Relaxed structures from a DFT study of an O vacancy holding one H in amorphous InGaZnO4 of low density (4.75 g/cm³)

They can include metastable forms and reference structures, such as a clean host or a free molecule. Learned potentials proposed many of the starting structures, and made any amorphous part.

A periodic cell (Ga24HIn24O95Zn24, charge +1), relaxed in r2SCAN:
168
Lattice="13.8357 0 0 0 13.8357 0 0 0 13.8357" pbc="T T T"
O 8.58 8.608 0.13
O 7.063 5.44 0.2
O 5.258 11.417 0.233
In 2.808 7.325 0.35
O 13.279 10.258 0.254
O 11.745 7.933 0.586
Zn 1.374 10.536 0.559
O 10.212 11.322 0.611
O 3.024 9.48 0.676
O 0.804 7.484 0.758
Zn 8.72 4.647 0.871
Ga 8.649 10.327 0.931
O 9.777 6.163 1.298
Zn 5.909 6.367 1.267
In 11.513 9.873 1.312
O 8.859 2.846 1.512
Zn 7.995 13.37 1.551
O 13.263 5.395 1.798
O 4.127 6.64 1.805
O 7.577 11.439 1.925
Zn 11.59 6.308 1.966
Zn 8.687 7.642 2.001
Ga 5.748 11.758 1.961
O 5.996 13.58 2.17
O 9.611 9.351 2.447
O 1.256 10.871 2.541
Zn 0.616 6.711 2.591
O 7.02 7.071 2.668
O 8.562 0.407 3.232
Ga 8.534 2.304 3.166
O 4.071 3.979 3.218
O 12.082 10.493 3.225
O 4.627 11.175 3.239
O 6.676 2.333 3.376
Ga 3.772 5.758 3.405
Ga 13.799 10.023 3.534
Ga 2.831 10.95 3.472
Ga 6.251 0.561 3.739
O 11.18 6.849 3.808
O 0.146 8.201 3.757
O 2.085 6.254 4.023
Ga 5.292 3.221 4.225
In 10.33 10.084 4.315
Ga 6.561 6.98 4.428
O 3.098 9.348 4.354
O 4.711 1.313 4.737
O 9.19 3.059 4.743
O 4.968 6.13 4.805
O 2.425 12.252 4.791
Ga 8.695 13.266 4.813
Zn 9.661 6.93 4.852
Zn 12.623 7.217 4.906
Zn 4.846 9.866 4.902
O 8.821 11.46 4.884
O 6.333 8.672 5.019
O 8.045 5.988 5.101
O 6.935 13.655 5.326
Zn 3.212 0.018 5.436
In 1.714 8.249 5.373
O 0.343 10.214 5.394
O 1.852 1.387 5.58
O 9.268 8.741 5.552
O 13.486 13.185 5.645
O 10.123 0.197 5.651
H 5.045 1.258 5.657
O 12.554 2.217 5.67
O 6.279 3.754 5.724
Ga 8.074 4.24 5.671
Zn 1.682 5.382 5.718
Zn 10.554 2.11 5.801
In 7.592 10.026 5.892
Ga 0.994 11.888 5.861
Ga 0.129 1.114 6.078
O 0.285 6.777 6.126
O 11.289 10.776 6.127
O 5.806 11.038 6.174
In 11.544 12.75 6.316
Ga 2.7 2.819 6.488
Zn 13.008 3.862 6.546
O 11.679 8.055 6.52
Ga 6.019 12.739 6.741
In 4.869 5.029 6.751
Zn 12.759 9.724 6.754
O 1.068 3.923 6.885
O 11.659 5.111 6.95
O 4.457 13.649 6.965
O 2.956 5.847 7.235
O 2.55 8.861 7.207
O 8.652 4.215 7.431
In 9.982 8.725 7.648
O 5.583 6.813 7.743
O 1.186 11.754 7.657
O 10.609 2.469 7.776
In 12.772 6.815 7.824
O 0.035 1.144 7.978
O 7.967 9.624 7.961
O 3.007 1.907 8.114
Ga 10.454 4.285 8.097
Zn 12.032 1.447 8.224
O 7.183 12.747 8.18
O 8.936 7.053 8.309
In 3.697 7.575 8.303
O 11.755 13.322 8.316
O 13.497 9.028 8.407
Zn 1.445 9.932 8.396
O 5.347 3.818 8.516
In 1.715 5.007 8.795
In 7.025 7.809 8.835
In 7.353 3.578 8.896
In 0.248 13.133 8.92
In 3.612 13.759 8.888
O 10.808 10.123 9.057
O 13.62 5.472 9.167
Zn 7.955 11.091 9.179
Ga 3.984 2.873 9.331
O 3.878 11.642 9.264
O 11.579 7.467 9.521
Ga 7.726 13.701 9.648
O 7.487 1.685 9.755
O 10.699 4.784 9.824
O 2.483 6.748 9.838
O 4.968 8.526 9.845
Ga 12.267 9.195 9.838
In 11.104 12.057 9.842
Ga 4.914 10.399 10.056
O 13.224 11.69 10.108
O 1.945 13.41 10.085
O 4.592 1.387 10.241
O 2.812 3.961 10.206
O 9.058 12.511 10.16
O 7.707 4.985 10.314
In 9.337 6.398 10.264
O 1.837 9.634 10.279
O 6.647 10.687 10.525
In 12.424 5.98 10.822
O 7.756 7.802 10.81
Ga 1.727 7.947 11.022
In 2.347 11.566 10.992
Ga 6.152 1.491 11.185
O 6.627 13.55 11.211
Ga 4.937 7.601 11.564
O 12.388 9.483 11.613
Zn 3.214 5.139 11.67
O 5.07 5.79 11.68
O 0.201 7.189 11.804
O 4.236 10.896 11.782
O 11.382 12.553 11.878
O 10.507 6.409 11.982
In 6.896 4.676 12.175
O 3.198 7.984 12.199
In 13.103 11.364 12.242
Zn 7.605 9.016 12.28
In 6.275 11.859 12.288
O 6.565 2.605 12.509
Zn 10.729 4.437 12.514
O 12.613 4.66 12.452
O 1.28 11.629 12.74
O 9.046 3.796 12.834
In 9.582 12.462 12.782
O 5.691 8.691 12.867
O 8.058 10.981 12.896
Zn 13.209 8.41 13.174
O 2.252 5.41 13.27
Ga 4.353 9.912 13.387
Zn 8.35 2.097 13.534
Zn 10.087 7.399 13.526
O 8.53 0.17 13.674
In 0.22 5.542 13.681

A periodic cell (Ga24HIn24O95Zn24, charge +1), relaxed in HSE06:
168
Lattice="13.8357 0 0 0 13.8357 0 0 0 13.8357" pbc="T T T"
O 8.587 8.614 0.122
O 7.052 5.404 0.201
O 13.273 10.268 0.235
O 5.274 11.418 0.213
In 2.796 7.314 0.339
O 11.749 7.944 0.588
O 3.004 9.474 0.623
Zn 1.369 10.575 0.552
O 10.214 11.316 0.643
O 0.807 7.445 0.757
Zn 8.729 4.64 0.861
Ga 8.651 10.32 0.938
O 9.779 6.162 1.29
Zn 5.903 6.329 1.282
In 11.52 9.87 1.307
O 8.864 2.846 1.532
Zn 7.997 13.365 1.573
O 13.26 5.381 1.804
O 4.11 6.625 1.79
O 7.565 11.431 1.913
Ga 5.741 11.764 1.947
Zn 11.579 6.286 1.992
Zn 8.676 7.638 1.983
O 5.995 13.576 2.182
O 9.605 9.348 2.452
O 1.251 10.869 2.543
Zn 0.625 6.698 2.597
O 7.022 7.044 2.668
Ga 8.53 2.311 3.18
O 4.089 3.983 3.21
O 12.078 10.462 3.216
O 4.606 11.161 3.2
O 8.553 0.413 3.25
O 6.673 2.335 3.39
Ga 3.77 5.755 3.403
Ga 13.797 10.018 3.534
Ga 2.816 10.963 3.484
Ga 6.253 0.569 3.742
O 11.185 6.797 3.839
O 0.149 8.2 3.763
O 2.091 6.254 4.028
Ga 5.287 3.222 4.238
In 10.316 10.106 4.304
Ga 6.567 6.967 4.427
O 3.085 9.369 4.369
O 4.714 1.314 4.74
O 9.185 3.066 4.752
O 4.972 6.127 4.8
O 2.403 12.27 4.785
Ga 8.688 13.269 4.825
Zn 9.675 6.938 4.893
Zn 12.626 7.229 4.917
Zn 4.865 9.86 4.854
O 8.811 11.463 4.885
O 6.354 8.671 4.989
O 8.052 5.991 5.113
O 6.927 13.655 5.327
Zn 3.193 0.037 5.431
In 1.708 8.266 5.378
O 0.338 10.222 5.386
O 10.124 0.194 5.649
O 1.841 1.405 5.597
O 9.284 8.761 5.56
O 13.477 13.196 5.645
H 5.038 1.248 5.658
O 12.564 2.233 5.65
O 6.281 3.77 5.724
Ga 8.076 4.245 5.686
Zn 1.693 5.399 5.735
Zn 10.569 2.111 5.791
In 7.592 10.018 5.885
Ga 0.977 11.895 5.857
Ga 0.118 1.123 6.082
O 0.296 6.799 6.138
O 11.304 10.798 6.087
O 5.818 11.038 6.141
In 11.544 12.758 6.312
Ga 2.703 2.831 6.504
Zn 13.014 3.863 6.549
O 11.674 8.055 6.541
Ga 6.001 12.732 6.728
In 4.864 5.023 6.753
Zn 12.745 9.731 6.754
O 1.074 3.939 6.905
O 11.672 5.117 6.977
O 4.438 13.632 6.961
O 2.97 5.851 7.246
O 2.555 8.861 7.204
O 8.653 4.209 7.448
O 1.163 11.757 7.649
O 5.588 6.817 7.75
In 9.977 8.724 7.655
O 10.635 2.484 7.764
In 12.781 6.82 7.829
O 7.956 9.614 7.949
O 0.004 1.127 7.979
O 3.019 1.902 8.122
Ga 10.462 4.286 8.108
O 7.139 12.754 8.178
Zn 11.996 1.408 8.269
O 8.944 7.064 8.33
In 3.706 7.583 8.286
O 11.721 13.305 8.309
O 13.496 9.045 8.404
Zn 1.452 9.933 8.4
O 5.357 3.815 8.518
In 1.725 5.033 8.805
In 7.031 7.807 8.833
In 7.353 3.581 8.905
In 0.264 13.138 8.921
In 3.626 13.763 8.892
O 10.82 10.12 9.038
O 13.634 5.489 9.172
Zn 7.924 11.099 9.155
Ga 3.989 2.876 9.329
O 3.891 11.656 9.28
O 11.604 7.462 9.525
Ga 7.724 13.704 9.63
O 7.479 1.684 9.743
O 10.697 4.781 9.837
O 2.46 6.796 9.788
O 4.959 8.525 9.846
Ga 12.268 9.191 9.828
In 11.092 12.05 9.84
Ga 4.904 10.395 10.068
O 13.205 11.748 10.115
O 9.057 12.511 10.085
O 1.958 13.406 10.074
O 4.597 1.39 10.242
O 2.829 3.981 10.199
O 7.718 4.959 10.339
In 9.329 6.385 10.272
O 1.832 9.663 10.296
O 6.638 10.686 10.524
In 12.446 5.994 10.825
O 7.758 7.796 10.795
Ga 1.726 7.959 11.007
In 2.355 11.585 11.005
Ga 6.158 1.479 11.181
O 6.647 13.546 11.212
Ga 4.922 7.584 11.555
O 12.396 9.508 11.592
Zn 3.232 5.083 11.725
O 5.074 5.776 11.692
O 0.204 7.212 11.794
O 4.231 10.901 11.785
O 11.357 12.534 11.877
O 10.511 6.407 11.97
In 6.891 4.652 12.185
O 3.187 7.929 12.188
In 13.102 11.377 12.228
Zn 7.599 9.003 12.28
In 6.296 11.853 12.276
O 12.634 4.669 12.437
O 6.568 2.592 12.502
Zn 10.738 4.422 12.451
O 1.265 11.672 12.732
O 9.065 3.779 12.838
O 5.677 8.69 12.844
In 9.604 12.463 12.837
O 8.077 10.996 12.892
Zn 13.206 8.415 13.165
O 2.238 5.377 13.295
Ga 4.361 9.917 13.381
Zn 10.105 7.387 13.529
Zn 8.371 2.092 13.55
O 8.559 0.166 13.702
In 0.218 5.51 13.703
